Relaxed point defects in AgLiAl2Zn4O8 (Pc)

Each is one defect in a periodic cell, named by the atoms that it adds and removes. Nearby atoms may have rearranged, and its site needn't be the most stable one. Unless it was free, the lattice is the bulk crystal's, which may come from another functional.

One O vacancy (Ag4Al8Li4O31Zn16, charge +2), loosely relaxed in r2SCAN:
63
Lattice="8.1947 -5.6044 0.144 -8.1947 -5.6044 -0.144 1.7309 -5.6044 -8.0605" pbc="T T T"
Al 1.731 -12.04 -8.01
Al 1.758 -6.586 -8.021
O -3.922 -9.389 -7.782
O 0.155 -7.301 -7.678
O 0.103 -12.646 -7.595
O 4.288 -9.409 -7.534
Li 4.547 -13.057 -7.097
Li 4.565 -7.424 -7.093
Ag 0.512 -14.83 -6.958
Ag 0.452 -9.392 -6.818
O 2.833 -12.08 -6.625
O 6.754 -10.335 -6.558
O 2.877 -6.518 -6.648
Zn -4.703 -10.325 -6.225
Zn -0.781 -6.478 -6.128
Zn 3.405 -10.296 -6.014
Zn -0.584 -12.415 -5.803
O -6.247 -9.382 -5.362
O -2.398 -7.429 -5.405
O 5.829 -7.422 -5.273
Zn 2.271 -13.08 -5.051
Zn 2.186 -7.426 -5.05
O 1.901 -9.374 -5.039
Zn 6.153 -9.378 -4.967
Zn -1.984 -9.179 -4.773
O 0.649 -6.268 -4.789
O -3.434 -10.431 -4.694
O 0.766 -11.905 -4.507
O 4.597 -10.468 -4.45
Al -3.233 -6.515 -4.089
Al 4.976 -6.5 -3.985
Al 0.963 -4.696 -4.05
Al 1.066 -10.309 -3.789
O -4.689 -7.443 -3.669
O -0.674 -4.104 -3.717
O 3.456 -7.299 -3.555
O -0.585 -9.693 -3.534
Li 3.725 -9.218 -3.259
Li -4.505 -9.394 -3.187
Ag -0.296 -7.414 -3.075
Ag 7.707 -7.628 -2.792
O -2.312 -6.46 -2.597
O 1.982 -4.705 -2.593
O 5.846 -6.424 -2.47
O 2.189 -10.281 -2.301
Zn -5.71 -6.83 -2.17
Zn -1.67 -4.676 -2.069
Zn -1.714 -10.307 -1.981
Zn 2.537 -6.511 -1.98
O -3.361 -3.729 -1.582
O -3.325 -9.328 -1.39
O 0.911 -7.364 -1.154
O 0.925 -1.91 -1.169
Zn -2.937 -7.419 -1.013
Zn 1.277 -3.822 -0.98
Zn 5.247 -7.483 -0.913
Al -4.718 -4.634 -0.948
Zn 0.981 -9.231 -0.83
O -0.328 -10.588 -0.621
O -4.543 -6.341 -0.621
O -0.354 -4.832 -0.595
O 3.709 -6.34 -0.406
Al 4.042 -4.657 0.046

One O vacancy (Ag4Al8Li4O31Zn16, charge +1, atomic moments summing to 0.6 μB), loosely relaxed in r2SCAN:
63
Lattice="8.1947 -5.6044 0.144 -8.1947 -5.6044 -0.144 1.7309 -5.6044 -8.0605" pbc="T T T"
Al 1.734 -12.035 -8.001
Al 1.765 -6.612 -8.006
O -3.939 -9.392 -7.783
O 0.113 -12.666 -7.602
O 0.188 -7.365 -7.647
O 4.307 -9.414 -7.52
Li 4.559 -13.066 -7.063
Li 4.585 -7.421 -7.078
Ag 0.522 -14.804 -6.971
Ag 0.024 -9.583 -6.834
O 2.841 -12.086 -6.62
O 2.894 -6.521 -6.642
O 6.778 -10.361 -6.547
Zn -4.701 -10.326 -6.204
Zn -0.779 -6.523 -6.115
Zn 3.394 -10.292 -6.001
Zn -0.672 -12.012 -5.898
O -2.392 -7.462 -5.397
O -6.244 -9.379 -5.348
O 5.86 -7.386 -5.268
O 1.893 -9.375 -5.075
Zn 2.175 -7.452 -5.064
Zn 2.227 -13.071 -5.046
Zn -1.854 -9.329 -5.015
Zn 6.197 -9.339 -4.981
O 0.666 -6.256 -4.788
O -3.45 -10.425 -4.665
O 0.758 -11.892 -4.488
O 4.637 -10.47 -4.463
Al -3.216 -6.534 -4.1
Al 4.974 -6.499 -3.98
Al 0.972 -4.691 -4.037
Al 1.069 -10.285 -3.801
O -4.697 -7.423 -3.673
O -0.664 -4.104 -3.695
O 3.455 -7.31 -3.557
O -0.568 -9.669 -3.48
Li 3.76 -9.225 -3.262
Li -4.472 -9.377 -3.206
Ag -0.301 -7.428 -3.103
Ag 7.729 -7.593 -2.821
O -2.312 -6.453 -2.592
O 1.989 -4.704 -2.576
O 5.833 -6.43 -2.454
O 2.196 -10.268 -2.299
Zn -5.722 -6.807 -2.181
Zn -1.655 -4.681 -2.054
Zn -1.711 -10.302 -1.994
Zn 2.546 -6.517 -1.975
O -3.361 -3.727 -1.584
O -3.323 -9.334 -1.374
O 0.908 -7.359 -1.155
O 0.937 -1.918 -1.164
Zn -2.931 -7.423 -1.013
Zn 1.277 -3.826 -0.954
Zn 5.275 -7.487 -0.885
Al -4.716 -4.63 -0.938
Zn 0.96 -9.238 -0.836
O -0.333 -10.616 -0.61
O -4.541 -6.34 -0.624
O -0.358 -4.81 -0.547
O 3.718 -6.352 -0.393
Al 4.056 -4.668 0.064

One Zn vacancy (Ag4Al8Li4O32Zn15, charge -1, atomic moments summing to 0.9 μB), relaxed in r2SCAN:
63
Lattice="8.1947 -5.6044 0.144 -8.1947 -5.6044 -0.144 1.7309 -5.6044 -8.0605" pbc="T T T"
Al -2.35 -10.276 -8.102
Al 1.803 -12.25 -8.014
Al 5.819 -10.261 -7.971
Al 1.664 -6.563 -7.961
O 0.183 -12.86 -7.695
O -3.86 -9.442 -7.652
O 4.312 -9.416 -7.542
Ag 0.61 -9.19 -7.453
O 0.003 -7.049 -7.526
Ag 0.628 -15.017 -7.145
Li 4.549 -13.052 -7.036
Li 4.564 -7.444 -7.014
O -1.274 -10.141 -6.679
O 2.861 -12.11 -6.604
O 2.815 -6.516 -6.626
O 6.734 -10.255 -6.471
Zn -0.87 -12.057 -6.225
Zn -4.804 -10.312 -6.143
Zn 3.39 -10.294 -5.999
Zn -0.868 -6.396 -5.921
O -6.363 -9.359 -5.359
O 1.772 -9.306 -5.397
O -2.466 -7.378 -5.412
O 5.776 -7.413 -5.261
Zn -2.083 -9.272 -5.11
Zn 2.182 -13.024 -4.967
Zn 2.15 -7.442 -4.987
Zn 6.161 -9.288 -4.869
O 0.574 -11.844 -4.8
O -3.57 -10.483 -4.594
O 0.611 -6.267 -4.622
O 4.585 -10.439 -4.43
Al 0.901 -10.209 -4.128
Al -3.349 -6.536 -4.082
Al 0.929 -4.653 -3.989
Al 4.972 -6.542 -3.942
O -0.734 -9.632 -3.719
O -4.711 -7.534 -3.737
O -0.645 -3.927 -3.606
O 3.464 -7.382 -3.509
Li -4.504 -9.336 -3.184
Li 3.67 -9.403 -3.015
Ag 0.143 -12.826 -2.933
Ag -0.38 -7.538 -2.883
O 1.952 -10.114 -2.759
O -2.351 -6.44 -2.631
O 2.026 -4.739 -2.596
O 5.952 -6.527 -2.478
Zn -1.643 -10.321 -2.103
Zn -1.649 -4.695 -2.087
Zn 2.535 -6.565 -1.963
O -3.267 -9.412 -1.387
O -3.297 -3.765 -1.388
Zn 1.419 -9.515 -1.053
O 1.048 -7.558 -1.114
Zn -3.014 -7.467 -1.086
Zn 1.36 -3.884 -0.991
O 0.246 -2.326 -0.956
Zn 5.273 -7.453 -0.903
O -0.188 -10.659 -0.779
O -0.229 -5.093 -0.724
O 3.719 -6.329 -0.382
O -4.302 -6.377 -0.202

One Al vacancy (Ag4Al7Li4O32Zn16, charge -3), relaxed in r2SCAN:
63
Lattice="8.1947 -5.6044 0.144 -8.1947 -5.6044 -0.144 1.7309 -5.6044 -8.0605" pbc="T T T"
Al -2.406 -10.242 -8.123
Al 1.776 -6.584 -7.985
O -0.179 -12.795 -7.791
O -3.913 -9.45 -7.628
O 4.325 -9.425 -7.566
O 0.199 -7.27 -7.62
Li 4.515 -13.073 -7.123
Ag 0.937 -9.781 -7.129
Li 4.553 -7.438 -7.072
Ag 0.734 -14.517 -7.036
O -1.427 -10.23 -6.669
O 6.82 -10.334 -6.573
O 2.852 -6.544 -6.57
Zn -0.815 -12.049 -6.188
Zn -4.742 -10.352 -6.11
Zn -0.754 -6.494 -6.056
Zn 3.39 -10.231 -6.005
O 3.503 -12.14 -5.867
O -2.333 -7.458 -5.446
O -6.319 -9.453 -5.346
O 5.741 -7.377 -5.294
O 1.775 -9.319 -5.164
Zn 6.166 -9.287 -5.07
Zn 2.082 -13.107 -5.024
Zn -1.973 -9.296 -5.035
Zn 2.126 -7.421 -4.943
O 0.588 -11.863 -4.765
O 0.586 -6.323 -4.627
O -3.553 -10.455 -4.54
O 4.619 -10.288 -4.378
Al -3.526 -6.527 -4.442
Al 0.88 -10.297 -3.989
Al 0.906 -4.725 -3.998
Al 4.973 -6.529 -3.939
O -0.684 -3.99 -3.816
O -0.699 -9.659 -3.589
O -4.831 -7.499 -3.578
O 3.486 -7.377 -3.531
Li -4.509 -9.376 -3.158
Li 3.63 -9.321 -3.004
O -2.535 -6.466 -2.862
Ag 7.935 -7.531 -2.841
O 1.975 -10.384 -2.615
O 2.016 -4.716 -2.61
Ag -0.55 -7.21 -2.364
O 5.907 -6.498 -2.448
Zn -1.883 -4.692 -2.319
Zn -5.67 -6.549 -2.118
Zn -1.643 -10.298 -1.996
Zn 2.57 -6.52 -1.963
O -3.353 -9.427 -1.46
O -3.442 -3.735 -1.432
O 1.204 -7.617 -1.318
Zn -3.038 -7.455 -1.22
O -0.478 -4.641 -1.06
O 1.009 -1.867 -1.108
Zn 1.286 -9.44 -0.975
Zn 1.234 -3.843 -1
Zn 5.341 -7.517 -0.844
O -0.263 -10.59 -0.602
O -4.544 -6.293 -0.527
O 3.775 -6.36 -0.391
Al 4.093 -4.683 0.052

One Al vacancy (Ag4Al7Li4O32Zn16, charge -2, atomic moments summing to 0.9 μB), loosely relaxed in r2SCAN:
63
Lattice="8.1947 -5.6044 0.144 -8.1947 -5.6044 -0.144 1.7309 -5.6044 -8.0605" pbc="T T T"
Al -2.417 -10.239 -8.129
Al 1.76 -6.591 -7.975
O -0.161 -12.825 -7.899
O -3.921 -9.43 -7.645
O 4.306 -9.446 -7.554
O 0.199 -7.313 -7.598
Ag 0.894 -9.822 -7.222
Li 4.558 -13.072 -7.061
Li 4.526 -7.444 -7.07
Ag 0.703 -14.488 -6.97
O -1.416 -10.248 -6.685
O 6.826 -10.353 -6.569
O 2.837 -6.525 -6.565
Zn -0.795 -12.082 -6.256
Zn -4.74 -10.337 -6.113
Zn 3.403 -10.223 -5.961
Zn -0.744 -6.509 -6.031
O 3.51 -12.132 -5.83
O -2.326 -7.47 -5.434
O -6.329 -9.447 -5.344
O 5.764 -7.381 -5.324
O 1.771 -9.305 -5.223
Zn 6.18 -9.286 -5.078
Zn 2.084 -13.087 -4.984
Zn -1.95 -9.309 -5.037
Zn 2.117 -7.411 -4.945
O 0.576 -11.809 -4.804
O -3.534 -10.457 -4.555
O 0.556 -6.344 -4.544
Al -3.5 -6.534 -4.421
O 4.654 -10.295 -4.333
Al 0.873 -10.244 -4.012
Al 4.992 -6.535 -3.964
Al 0.904 -4.717 -3.985
O -0.678 -3.957 -3.797
O -0.676 -9.539 -3.542
O -4.808 -7.486 -3.537
O 3.499 -7.378 -3.548
Li -4.501 -9.384 -3.162
Li 3.626 -9.312 -3
Ag 7.988 -7.47 -2.895
O -2.466 -6.487 -2.832
O 1.96 -10.367 -2.627
O 2.026 -4.713 -2.608
O 5.923 -6.506 -2.464
Zn -1.927 -4.621 -2.366
Ag -0.523 -7.062 -2.191
Zn -5.737 -6.545 -2.116
Zn -1.65 -10.309 -2.002
Zn 2.619 -6.504 -1.986
O -3.366 -9.45 -1.46
O 1.221 -7.623 -1.384
O -3.427 -3.725 -1.424
Zn -3.149 -7.485 -1.249
O -0.442 -4.886 -1.139
O 0.965 -1.922 -1.095
Zn 1.264 -9.452 -0.969
Zn 1.214 -3.89 -0.993
Zn 5.342 -7.49 -0.842
O -0.276 -10.597 -0.599
O -4.58 -6.287 -0.536
O 3.764 -6.374 -0.386
Al 4.082 -4.696 0.063

One interstitial O atom (Ag4Al8Li4O33Zn16, charge -2), loosely relaxed in r2SCAN:
65
Lattice="8.1947 -5.6044 0.144 -8.1947 -5.6044 -0.144 1.7309 -5.6044 -8.0605" pbc="T T T"
Al -2.372 -10.337 -8.105
Al 1.766 -12.106 -8.011
O 0.142 -12.717 -7.775
O -3.83 -9.417 -7.693
O 0.18 -7.163 -7.745
O 4.263 -9.429 -7.582
Ag 0.697 -15.039 -7.201
Li 4.532 -13.055 -7.04
Li 4.564 -7.5 -7.039
Ag 0.415 -9.271 -6.875
O 2.892 -6.517 -6.685
O 2.857 -12.092 -6.614
O -1.46 -10.482 -6.613
O 6.614 -10.433 -6.544
Zn -4.635 -10.375 -6.173
Zn -0.81 -6.487 -6.129
Zn -0.726 -12.347 -5.997
Zn 3.422 -10.279 -5.988
O -2.439 -7.457 -5.418
O 5.622 -7.47 -5.298
O 1.924 -9.209 -5.163
O 8.241 -8.594 -5.186
Zn 2.039 -13.068 -5.067
O -5.836 -9.377 -5.145
Zn -1.96 -9.35 -5.076
Zn 2.174 -7.281 -5.009
Zn 6.285 -9.343 -4.917
O 0.654 -6.056 -4.896
O 0.685 -11.673 -4.706
O -3.459 -10.49 -4.529
O 4.606 -10.453 -4.421
Al 0.83 -4.373 -4.218
Al -3.277 -6.532 -4.11
Al 0.983 -10.139 -3.973
Al 4.949 -6.565 -3.947
O -4.799 -7.304 -3.665
O -0.636 -9.504 -3.589
Li -4.745 -9.341 -3.528
O 3.42 -7.334 -3.47
O -0.808 -4.212 -3.43
Ag -0.202 -7.245 -3.171
Li 3.735 -9.335 -3.039
Ag 7.916 -7.537 -2.958
O 2.044 -10.212 -2.555
O -2.348 -6.57 -2.619
O 1.849 -4.648 -2.648
O 5.915 -6.518 -2.476
Zn -1.69 -10.31 -2.117
Zn -5.665 -6.468 -2.145
Zn 2.441 -6.399 -2.029
Zn -1.685 -4.846 -1.893
O -3.302 -9.437 -1.381
O -3.301 -3.81 -1.337
O 0.946 -7.423 -1.168
O 0.99 -1.836 -1.211
Zn 1.332 -9.311 -0.966
Zn -2.95 -7.548 -1.048
Zn 1.253 -3.757 -1.04
Zn 5.243 -7.497 -0.926
O -0.206 -10.558 -0.77
O -4.497 -6.38 -0.545
O 3.667 -6.38 -0.46
O -0.258 -4.867 -0.525
Al 4.009 -4.708 0.037
Al 0.069 -0.93 -0.02

One interstitial O atom (Ag4Al8Li4O33Zn16, charge -1, atomic moments summing to 0.9 μB), relaxed in r2SCAN:
65
Lattice="8.1947 -5.6044 0.144 -8.1947 -5.6044 -0.144 1.7309 -5.6044 -8.0605" pbc="T T T"
Al -2.38 -10.324 -8.118
Al 1.787 -12.118 -8.013
O 0.187 -12.808 -7.735
O -3.839 -9.419 -7.693
O 0.164 -7.147 -7.749
O 4.276 -9.427 -7.585
Ag 0.655 -15.025 -7.069
Li 4.538 -13.06 -7.052
Li 4.564 -7.5 -7.04
Ag 0.433 -9.24 -6.883
O 2.881 -6.53 -6.695
O 2.869 -12.092 -6.613
O -1.449 -10.462 -6.632
O 6.696 -10.381 -6.56
Zn -4.617 -10.402 -6.184
Zn -0.832 -6.507 -6.134
Zn -0.757 -12.278 -6.019
Zn 3.415 -10.273 -6.001
O -2.44 -7.454 -5.42
O -5.922 -9.388 -5.254
O 5.633 -7.457 -5.294
O 1.925 -9.226 -5.158
Zn 2.095 -13.04 -5.058
Zn -1.96 -9.349 -5.074
O 8.191 -8.58 -5.129
Zn 2.172 -7.292 -5.014
Zn 6.227 -9.348 -4.908
O 0.637 -6.065 -4.894
O 0.679 -11.7 -4.694
O -3.48 -10.48 -4.543
O 4.611 -10.462 -4.435
Al 0.832 -4.42 -4.179
Al -3.271 -6.538 -4.104
Al 0.981 -10.151 -3.972
Al 4.95 -6.553 -3.941
O -4.791 -7.328 -3.667
O -0.636 -9.519 -3.593
Li -4.747 -9.341 -3.555
O 3.42 -7.325 -3.472
O -0.807 -4.198 -3.405
Ag -0.202 -7.266 -3.159
Ag 7.931 -7.585 -3.054
Li 3.721 -9.336 -3.04
O 1.866 -4.634 -2.659
O 2.037 -10.239 -2.553
O -2.34 -6.555 -2.612
O 5.948 -6.519 -2.489
Zn -1.672 -10.311 -2.102
Zn -5.661 -6.487 -2.136
Zn 2.456 -6.399 -2.017
Zn -1.704 -4.836 -1.87
O -3.273 -9.425 -1.376
O -3.312 -3.798 -1.35
O 0.938 -1.827 -1.255
O 0.962 -7.428 -1.171
Zn 1.338 -9.318 -0.978
Zn -2.937 -7.541 -1.045
Zn 1.249 -3.751 -1.033
Zn 5.243 -7.487 -0.941
O -0.232 -10.503 -0.688
O -4.486 -6.381 -0.543
O -0.263 -4.886 -0.526
O 3.682 -6.364 -0.448
Al 4.031 -4.691 0.032
Al 0.054 -0.922 -0.028

One interstitial Ag atom (Ag5Al8Li4O32Zn16, charge +1), relaxed in r2SCAN:
65
Lattice="8.1947 -5.6044 0.144 -8.1947 -5.6044 -0.144 1.7309 -5.6044 -8.0605" pbc="T T T"
Al 1.812 -12.082 -8.053
Al 1.731 -6.384 -8.057
Al 5.774 -10.247 -7.984
O 0.183 -12.698 -7.736
O -3.895 -9.396 -7.7
O 0.157 -7.067 -7.673
O 4.193 -9.517 -7.553
Li 4.558 -13.056 -7.065
Ag 0.471 -14.838 -7.008
Ag 0.372 -9.237 -7.045
Li 2.824 -8.357 -6.963
Ag 5.064 -7.321 -6.955
O -1.519 -10.379 -6.702
O 2.876 -12.16 -6.636
O 2.727 -6.482 -6.575
O 6.679 -10.286 -6.477
Zn -4.764 -10.296 -6.163
Zn -0.681 -12.049 -6.078
Zn -0.831 -6.457 -6.073
Zn 3.478 -10.476 -5.926
O -6.324 -9.359 -5.367
O -2.457 -7.416 -5.431
O 1.952 -9.239 -5.327
Zn -2.073 -9.317 -5.138
Zn 2.208 -13.074 -5.029
O 6.002 -7.419 -4.978
O 0.747 -11.794 -4.772
Zn 6.205 -9.366 -4.823
Zn 2.124 -7.311 -4.83
O 0.548 -6.229 -4.679
O -3.594 -10.453 -4.574
O 4.616 -10.458 -4.37
Al 0.987 -10.179 -4.115
Al -3.242 -6.543 -4.079
Al 0.934 -4.647 -4.018
Al 4.992 -6.475 -3.858
O -0.672 -9.647 -3.776
O -4.741 -7.391 -3.645
O -0.627 -3.964 -3.566
O 3.498 -7.355 -3.46
Li -4.483 -9.336 -3.179
Li 3.738 -9.319 -3.002
Ag -0.31 -7.585 -2.974
Ag 7.973 -7.356 -2.893
O 1.998 -10.21 -2.663
O -2.238 -6.444 -2.651
O 2.05 -4.702 -2.641
O 5.932 -6.357 -2.395
Zn -5.762 -6.457 -2.227
Zn -1.631 -10.179 -2.081
Zn -1.639 -4.683 -2.022
Zn 2.587 -6.473 -1.934
O -3.328 -9.332 -1.375
O -3.255 -3.675 -1.416
O 1.022 -7.388 -1.181
Zn 1.289 -3.77 -1.151
Zn -2.884 -7.436 -1.102
Zn 1.333 -9.302 -1.036
O 0.991 -1.835 -1.046
Zn 5.299 -7.4 -0.895
O -4.42 -6.167 -0.842
O -0.232 -10.417 -0.711
O -0.233 -4.861 -0.632
O 3.734 -6.326 -0.358
Al -4.127 -4.577 -0.156

One interstitial Al atom (Ag4Al9Li4O32Zn16, charge +3), loosely relaxed in r2SCAN:
65
Lattice="8.1947 -5.6044 0.144 -8.1947 -5.6044 -0.144 1.7309 -5.6044 -8.0605" pbc="T T T"
Al -2.324 -10.381 -8.065
Al 1.703 -12.186 -7.912
O 0.087 -7.096 -7.768
O 4.143 -9.462 -7.666
O -3.822 -9.539 -7.64
Li 4.005 -7.543 -7.636
O 0.139 -12.768 -7.209
Al -1.558 -13.24 -7.071
Li 4.523 -13.073 -7.095
Ag 0.607 -9.21 -7.056
Ag 0.759 -15.183 -7.047
O 6.632 -9.421 -6.84
O 2.761 -6.491 -6.686
O -1.386 -10.287 -6.581
O 2.839 -12.118 -6.549
Zn -4.796 -10.362 -6.158
Zn 3.346 -10.274 -6.065
Zn -0.701 -6.844 -6.045
Zn -0.382 -11.557 -5.607
O -2.466 -7.39 -5.525
O -6.324 -9.392 -5.269
O 6.009 -7.338 -5.269
O 1.862 -9.308 -5.189
Zn -2.151 -9.281 -5.076
Zn 2.201 -13.117 -5.036
Zn 2.251 -7.41 -5.026
Zn 6.146 -9.39 -4.898
O 0.608 -6.36 -4.746
O -3.605 -10.495 -4.605
O 4.578 -10.416 -4.52
O 0.892 -11.848 -4.254
Al -3.265 -6.473 -4.232
Al 4.977 -6.541 -3.985
Al 0.895 -4.782 -4.028
Al 1.025 -10.095 -3.867
O -0.691 -9.655 -3.752
O -0.73 -4.182 -3.702
O -4.687 -7.39 -3.59
O 3.497 -7.403 -3.511
Li -4.653 -9.545 -3.309
Li 3.772 -9.336 -2.98
Ag -0.277 -7.541 -2.897
Ag 7.711 -7.75 -2.757
O -2.299 -6.476 -2.762
O 1.915 -4.833 -2.593
O 2.111 -10.157 -2.483
Zn -6.071 -6.485 -2.523
O 5.891 -6.51 -2.493
Zn -1.701 -10.315 -2.157
Zn -1.694 -4.78 -2.033
Zn 2.516 -6.597 -1.938
Zn -3.466 -7.603 -1.797
O -3.451 -9.483 -1.656
O -3.314 -3.873 -1.354
Zn 1.13 -3.88 -1.087
O 1.038 -1.866 -1.135
O 0.947 -7.485 -1.029
Zn 5.189 -7.527 -0.956
Zn 1.335 -9.373 -0.87
O -0.253 -10.547 -0.844
O -0.373 -5.033 -0.623
O 3.725 -6.334 -0.345
O -4.197 -6.638 -0.203
Al 3.945 -4.606 -0.09
Al -0.022 -0.894 -0.055

O in place of one Li atom (Ag4Al8Li3O33Zn16, charge +1, atomic moments summing to 1.8 μB), loosely relaxed in r2SCAN:
64
Lattice="8.1947 -5.6044 0.144 -8.1947 -5.6044 -0.144 1.7309 -5.6044 -8.0605" pbc="T T T"
Al -2.4 -10.245 -8.129
Al 1.839 -12.113 -8.049
Al 1.806 -6.533 -8.029
Al 5.846 -10.314 -7.892
O 0.22 -12.715 -7.663
O -3.885 -9.384 -7.679
O 0.181 -7.158 -7.704
O 4.372 -9.419 -7.515
Ag 0.295 -14.876 -7.193
Ag 0.583 -9.33 -7.074
Li 4.567 -13.061 -7.022
Li 4.582 -7.417 -7.032
O -1.433 -10.295 -6.668
O 2.895 -12.087 -6.638
O 2.865 -6.519 -6.616
O 6.751 -10.443 -6.373
Zn -4.842 -10.285 -6.2
Zn -0.799 -12.046 -6.071
Zn -0.79 -6.643 -6.06
Zn 3.419 -10.307 -5.97
O -6.533 -9.326 -5.581
O -2.465 -7.446 -5.41
O 5.783 -7.438 -5.285
O 1.869 -9.345 -5.211
Zn -2.104 -9.344 -5.072
Zn 2.166 -13.042 -5.048
Zn 2.195 -7.446 -5.023
Zn 6.118 -9.308 -4.894
O 0.625 -11.868 -4.739
O -3.599 -10.548 -4.739
O 0.634 -6.3 -4.737
O 4.603 -10.424 -4.411
Al 0.827 -4.668 -4.177
Al -3.282 -6.513 -4.116
Al 0.93 -10.281 -4.031
Al 4.934 -6.55 -3.982
O -0.702 -9.663 -3.695
O -4.833 -7.205 -3.71
O -0.702 -4.025 -3.652
O 3.45 -7.4 -3.497
Li 3.675 -9.384 -3.027
Ag -0.335 -7.525 -3.004
O 3.096 -4.07 -3.032
Ag 7.892 -7.459 -2.87
O 1.974 -10.277 -2.599
O -2.325 -6.462 -2.639
O 1.9 -4.77 -2.64
O 5.855 -6.441 -2.491
Zn -1.572 -10.345 -2.077
Zn -5.658 -6.485 -2.125
Zn -1.671 -4.7 -2.061
Zn 2.611 -6.673 -1.918
O -3.3 -3.767 -1.397
O 1.009 -7.47 -1.169
O 1.007 -1.859 -1.159
Zn 1.327 -9.385 -0.992
Zn -2.917 -7.382 -1.049
O -2.893 -9.353 -0.922
Zn 5.319 -7.483 -0.926
O -0.181 -4.95 -0.767
Zn 1.283 -3.717 -0.836
O -0.202 -10.534 -0.636
O -4.479 -6.321 -0.53
O 3.759 -6.339 -0.387

O in place of one Li atom (Ag4Al8Li3O33Zn16, charge -1), loosely relaxed in r2SCAN:
64
Lattice="8.1947 -5.6044 0.144 -8.1947 -5.6044 -0.144 1.7309 -5.6044 -8.0605" pbc="T T T"
Al 1.821 -12.125 -8.056
Al 5.807 -10.289 -7.978
Al 1.771 -6.468 -7.982
O 0.169 -12.644 -7.732
O -3.845 -9.403 -7.684
O 0.177 -7.177 -7.685
O 4.335 -9.413 -7.482
Ag 0.392 -14.8 -7.056
Ag 0.674 -9.34 -7.105
Li 4.56 -13.063 -7.007
Li 4.578 -7.413 -7.022
O -1.371 -10.26 -6.682
O 2.868 -12.077 -6.632
O 2.867 -6.497 -6.592
O 6.707 -10.404 -6.486
Zn -0.785 -12.048 -6.09
Zn -4.762 -10.28 -6.125
Zn -0.82 -6.538 -6.094
Zn 3.422 -10.306 -5.95
O -6.353 -9.321 -5.499
O -2.456 -7.437 -5.421
O 5.807 -7.441 -5.299
O 1.865 -9.336 -5.175
Zn -2.051 -9.331 -5.062
Zn 2.173 -13.049 -5.009
Zn 6.185 -9.32 -4.963
Zn 2.177 -7.409 -4.979
O 0.612 -6.244 -4.812
O 0.618 -11.862 -4.713
O -3.487 -10.557 -4.724
O 4.646 -10.418 -4.42
Al -3.251 -6.503 -4.116
Al 0.979 -4.637 -4.099
Al 0.931 -10.28 -3.995
Al 4.953 -6.56 -3.981
O -4.802 -7.153 -3.706
O -0.671 -4.078 -3.714
O -0.68 -9.63 -3.645
O 3.516 -7.512 -3.515
Ag -0.232 -7.445 -3.062
Li 3.712 -9.418 -3.032
O 2.316 -5.225 -3.015
Ag 7.88 -7.539 -2.846
O 1.985 -10.282 -2.571
O -2.29 -6.482 -2.644
O 1.885 -3.813 -2.646
O 5.878 -6.467 -2.485
Zn -1.67 -10.296 -2.064
Zn -5.653 -6.52 -2.112
Zn -1.615 -4.718 -2.102
Zn 2.639 -6.767 -1.894
O -3.258 -3.786 -1.408
O -3.165 -9.372 -1.218
Zn -2.93 -7.466 -1.085
O 0.998 -7.52 -1.139
O 0.973 -1.753 -1.114
Zn 1.301 -9.431 -0.944
Zn 5.332 -7.489 -0.918
O -0.145 -4.962 -0.788
Zn 1.275 -3.643 -0.817
O -0.279 -10.503 -0.638
O -4.458 -6.327 -0.522
O 3.753 -6.382 -0.354
Al -4.087 -4.653 -0.073

O in place of one Ag atom (Ag3Al8Li4O33Zn16, charge -1), loosely relaxed in r2SCAN:
64
Lattice="8.1947 -5.6044 0.144 -8.1947 -5.6044 -0.144 1.7309 -5.6044 -8.0605" pbc="T T T"
Al -2.35 -10.281 -8.109
Al 1.777 -12.172 -8.024
Al 1.85 -6.685 -8.001
O 0.173 -12.834 -7.655
O -3.854 -9.423 -7.672
O -0.069 -7.011 -7.717
O 4.285 -9.421 -7.525
O 0.919 -8.109 -7.311
Ag 0.61 -15.003 -7.086
Li 4.525 -13.076 -7.06
Li 4.591 -7.446 -7.036
O -1.402 -10.318 -6.655
O 2.854 -12.152 -6.609
O 2.949 -6.455 -6.614
O 6.713 -10.306 -6.518
Zn -0.768 -12.045 -6.086
Zn -4.761 -10.275 -6.128
Zn 3.351 -10.321 -6.02
Zn -0.887 -6.437 -5.985
O -2.46 -7.448 -5.392
O -6.331 -9.349 -5.321
O 5.761 -7.417 -5.268
Zn 2.084 -7.523 -5.17
Zn -1.986 -9.353 -5.103
O 1.906 -9.416 -5.126
Zn 2.16 -13.042 -4.994
Zn 6.119 -9.316 -4.927
O 0.622 -6.265 -4.753
O 0.601 -11.927 -4.666
O -3.587 -10.434 -4.547
O 4.595 -10.489 -4.441
Al -3.273 -6.546 -4.081
Al 0.922 -10.318 -4.008
Al 4.883 -6.529 -3.984
Al 0.924 -4.689 -4.009
O -0.711 -4.088 -3.671
O -0.692 -9.68 -3.623
O -4.749 -7.412 -3.632
O 3.384 -7.373 -3.548
Li -4.521 -9.374 -3.161
Li 3.581 -9.372 -3.137
Ag -0.294 -7.505 -3.016
Ag 7.814 -7.546 -2.787
O 1.972 -10.356 -2.566
O -2.318 -6.491 -2.61
O 1.976 -4.719 -2.585
O 5.813 -6.497 -2.486
Zn -5.611 -6.518 -2.093
Zn -1.651 -10.373 -2.031
Zn 2.464 -6.544 -2.003
Zn -1.649 -4.719 -1.992
O -3.297 -9.407 -1.384
O -3.336 -3.812 -1.43
O 1.075 -1.895 -1.199
O 0.982 -7.552 -1.125
Zn -2.892 -7.504 -1.034
Zn 5.131 -7.537 -0.984
Zn 1.299 -9.469 -0.949
Zn 1.219 -3.815 -0.944
O -0.224 -10.691 -0.683
O -0.239 -5.027 -0.711
O -4.428 -6.359 -0.514
O 3.663 -6.345 -0.405
Al 4.031 -4.674 0.063
